Relaxed surfaces of Fe2TiLa2Ca2SbKO12 (P-1)

Miller indices refer to the conventional cell with roughly a = 5.5 Å, b = 5.5 Å, c = 19.1 Å, alpha = 99.6°, beta = 89.1°, gamma = 89.9°. A slab's termination, or an adsorbate's site, needn't be the most stable one. Unless it was free, the lattice is the bulk crystal's, which may come from another functional.

A (11-1) slab (12 Ca, 12 Fe, 6 K, 12 La, 72 O, 6 Sb and 6 Ti atoms, net moment 30 μB), relaxed in r2SCAN with the first 54 atoms held:
126
Lattice="7.7838 0 0 1.4879 19.0284 0 0 0 28.8365" pbc="T T F"
O 2.245 4.401 12.094
O 5.551 4.98 12.067
O 8.157 8.598 12.174
La 4.017 2.76 12.419
La 7.956 2.759 12.372
O 5.609 0.491 12.502
O 2.241 1.085 12.453
La 5.321 17.845 12.536
La 9.166 17.846 12.583
O 1.181 12.007 12.781
O 3.787 15.625 12.888
O 7.093 16.204 12.861
Ca 5.61 14.145 13.16
Ca 1.63 14.151 13.254
Sb 1.721 8.914 13.517
K 5.74 9.334 13.496
O 7.8 5.134 13.677
O 2.358 6.962 13.662
O 4.907 12.094 13.773
O 6.097 2.93 13.89
Fe 1.955 4.945 14.022
Ti 5.877 5.037 13.975
O 7.825 0.668 14.184
O 5.7 6.813 14.199
O 3.947 4.648 14.305
Fe 1.987 0.985 14.418
Fe 5.879 0.985 14.418
O 1.676 2.988 14.443
O 3.786 18.011 14.393
O 1.516 16.35 14.531
O 7.547 14.185 14.638
O 3.933 1.302 14.653
Fe 3.508 16.054 14.815
Ti 7.37 15.961 14.862
O 7.149 18.069 14.946
O 8.34 8.904 15.064
O 3.104 14.036 15.174
O 5.447 15.864 15.159
K 7.506 11.665 15.341
Sb 3.741 12.085 15.32
Ca 3.833 6.848 15.583
Ca 7.637 6.854 15.676
O 1.675 5.374 15.949
O 6.154 4.795 15.975
O 4.282 8.992 16.056
O 6.149 1.479 16.335
La 4.081 3.153 16.253
La 7.925 3.154 16.301
O 1.734 0.885 16.383
La 1.446 18.239 16.417
La 5.291 18.24 16.465
O 5.089 12.401 16.662
O 3.218 16.598 16.743
O 7.696 16.019 16.769
O 2.132 4.384 8.142
Ca 4.056 5.767 8.074
O 5.745 4.044 8.219
O 4.058 7.943 8.257
O 5.97 1.003 8.48
La 4.064 2.377 8.73
La 7.593 2.53 8.708
Sb 5.402 8.476 9.528
K 1.774 8.905 9.501
Ca 1.43 13.721 9.772
O 1.974 2.383 9.892
Ti 1.944 4.652 9.961
O 5.935 6.597 9.957
O 1.082 11.569 9.969
O 3.874 4.561 10.058
Fe 5.838 4.603 10.163
O 3.862 0.524 10.308
O 1.859 6.414 10.262
Fe 5.855 0.401 10.37
O 7.821 4.312 10.367
O 3.467 13.94 10.465
Fe 1.964 0.557 10.642
O 5.712 2.63 10.607
O 7.574 17.592 10.608
O 7.805 0.848 10.705
O 5.391 15.891 10.797
Ti 3.567 15.644 11.047
Fe 7.292 15.796 11.021
O 4.268 8.66 11.097
O 3.311 17.664 11.061
O 7.31 13.708 11.209
O 1.523 15.558 11.169
Sb 7.613 11.692 11.439
K 3.56 11.35 11.456
Ca 7.738 6.45 11.637
Ca 3.736 6.459 11.727
Ca 1.726 14.54 17.109
Ca 5.509 14.548 17.2
Sb 5.634 9.307 17.397
K 1.903 9.649 17.381
O 5.937 7.291 17.627
O 3.939 5.44 17.667
O 1.195 12.339 17.74
O 2.152 3.334 17.776
Fe 5.954 5.203 17.815
Ti 1.896 5.354 17.789
O 7.855 5.108 18.04
O 3.954 1.122 18.131
Fe 2.011 1.413 18.194
O 5.672 3.407 18.228
O 7.534 18.369 18.229
O 1.995 7.059 18.372
O 0.113 1.446 18.529
Fe 5.904 1.57 18.466
O 5.426 16.686 18.47
O 3.604 14.584 18.575
Fe 7.409 16.396 18.673
O 1.589 16.437 18.778
O 4.381 9.429 18.868
O 7.312 14.401 18.879
Ti 3.518 16.347 18.875
O 3.489 18.615 18.945
Ca 4.032 7.278 19.064
K 3.689 12.094 19.336
Sb 7.844 12.522 19.309
La 5.653 18.468 20.128
La 9.183 18.622 20.106
O 5.788 0.967 20.356
O 1.405 13.055 20.579
O 7.501 16.955 20.617
O 3.33 16.615 20.695
Ca 1.407 15.231 20.762
